Relaxed surfaces of Pd2SbTe2 (P63/mmc)

Miller indices refer to the conventional cell with roughly a = 4.1 Å, c = 16.0 Å. A slab's termination, or an adsorbate's site, needn't be the most stable one. Unless it was free, the lattice is the bulk crystal's, which may come from another functional.

A (0001) slab (4 Pd, 2 Sb and 4 Te atoms), relaxed in RPBE:
10
Lattice="4.1188 0 0 -2.0594 3.567 0 0 0 27.7847" pbc="T T F"
Te 0 2.378 6.966
Pd 0 0 8.283
Sb 2.059 1.189 9.702
Pd 0 0 11.167
Te 0 2.378 12.503
Te 2.059 1.189 15.281
Pd 0 0 16.617
Sb 0 2.378 18.082
Pd 0 0 19.502
Te 2.059 1.189 20.818

A (0001) slab with O added as an adsorbate (1 O, 12 Pd, 6 Sb and 12 Te atoms), relaxed in RPBE with the first 21 atoms held:
31
Lattice="0 7.134 0 -6.1782 3.567 0 0 0 27.7847" pbc="T T F"
Te -4.119 2.378 5.716
Te 0 2.378 5.716
Te -2.059 5.945 5.716
Pd 0 0 7.033
Pd -2.059 3.567 7.033
Pd -4.119 7.134 7.033
Sb -2.059 1.189 8.453
Sb -4.119 4.756 8.453
Sb 0 4.756 8.453
Pd 0 0 9.917
Pd -2.059 3.567 9.917
Pd -4.119 7.134 9.917
Te -4.119 2.378 11.253
Te 0 2.378 11.253
Te -2.059 5.945 11.253
Te -2.059 1.189 14.031
Te -4.119 4.756 14.031
Te 0 4.756 14.031
Pd 0 0 15.367
Pd -2.059 3.567 15.367
Pd -4.119 7.134 15.367
Sb -2.054 5.948 16.617
Sb -0.009 2.409 16.941
Sb -4.096 9.488 16.941
Pd -0.104 7.074 18.211
Pd -2.077 3.722 18.272
Pd -3.993 7.041 18.272
Te -4.24 4.686 19.581
Te -0.342 4.943 19.89
Te -2.069 7.934 19.89
O -1.605 6.207 20.919

A (0001) slab with O added as an adsorbate (1 O, 12 Pd, 6 Sb and 12 Te atoms), relaxed in RPBE with the first 21 atoms held:
31
Lattice="0 7.134 0 -6.1782 3.567 0 0 0 27.7847" pbc="T T F"
Te -4.119 2.378 5.716
Te 0 2.378 5.716
Te -2.059 5.945 5.716
Pd 0 0 7.033
Pd -2.059 3.567 7.033
Pd -4.119 7.134 7.033
Sb -2.059 1.189 8.453
Sb -4.119 4.756 8.453
Sb 0 4.756 8.453
Pd 0 0 9.917
Pd -2.059 3.567 9.917
Pd -4.119 7.134 9.917
Te -4.119 2.378 11.253
Te 0 2.378 11.253
Te -2.059 5.945 11.253
Te -2.059 1.189 14.031
Te -4.119 4.756 14.031
Te 0 4.756 14.031
Pd 0 0 15.367
Pd -2.059 3.567 15.367
Pd -4.119 7.134 15.367
Sb -4.108 2.387 16.774
Sb -0.003 2.365 16.774
Sb -2.074 5.953 16.773
Pd -0.004 0.028 18.27
Pd -2.086 3.556 18.27
Pd -4.104 7.126 18.267
Te -0.007 4.76 19.498
Te -4.121 4.761 19.586
Te -2.065 8.323 19.586
O -0.006 4.76 21.34

A (0001) slab (12 Pd, 6 Sb and 12 Te atoms), relaxed in RPBE with the first 21 atoms held:
30
Lattice="0 7.134 0 -6.1782 3.567 0 0 0 27.7847" pbc="T T F"
Te -4.119 2.378 5.716
Te 0 2.378 5.716
Te -2.059 5.945 5.716
Pd 0 0 7.033
Pd -2.059 3.567 7.033
Pd -4.119 7.134 7.033
Sb -2.059 1.189 8.453
Sb -4.119 4.756 8.453
Sb 0 4.756 8.453
Pd 0 0 9.917
Pd -2.059 3.567 9.917
Pd -4.119 7.134 9.917
Te -4.119 2.378 11.253
Te 0 2.378 11.253
Te -2.059 5.945 11.253
Te -2.059 1.189 14.031
Te -4.119 4.756 14.031
Te 0 4.756 14.031
Pd 0 0 15.367
Pd -2.059 3.567 15.367
Pd -4.119 7.134 15.367
Sb -4.113 2.382 16.824
Sb -6.172 5.948 16.824
Sb -2.054 5.948 16.824
Pd -6.167 3.574 18.249
Pd -2.048 3.575 18.248
Pd -4.107 7.14 18.248
Te -2.048 1.196 19.564
Te -4.108 4.762 19.565
Te -6.167 8.329 19.564

A (0001) slab with OH added as an adsorbate (1 H, 1 O, 12 Pd, 6 Sb and 12 Te atoms), relaxed in RPBE with the first 21 atoms held:
32
Lattice="0 7.134 0 -6.1782 3.567 0 0 0 27.7847" pbc="T T F"
Te -4.119 2.378 5.716
Te 0 2.378 5.716
Te -2.059 5.945 5.716
Pd 0 0 7.033
Pd -2.059 3.567 7.033
Pd -4.119 7.134 7.033
Sb -2.059 1.189 8.453
Sb -4.119 4.756 8.453
Sb 0 4.756 8.453
Pd 0 0 9.917
Pd -2.059 3.567 9.917
Pd -4.119 7.134 9.917
Te -4.119 2.378 11.253
Te 0 2.378 11.253
Te -2.059 5.945 11.253
Te -2.059 1.189 14.031
Te -4.119 4.756 14.031
Te 0 4.756 14.031
Pd 0 0 15.367
Pd -2.059 3.567 15.367
Pd -4.119 7.134 15.367
Sb -2.047 5.935 16.705
Sb -4.132 2.386 16.893
Sb -0.012 2.381 16.875
Pd -4.066 7.092 18.219
Pd -2.076 3.665 18.28
Pd -0.102 7.105 18.271
Te -2.144 1.26 19.57
Te -4.225 4.776 19.564
Te -0.17 4.857 19.79
O -1.442 5.429 21.329
H -0.916 6.018 21.902
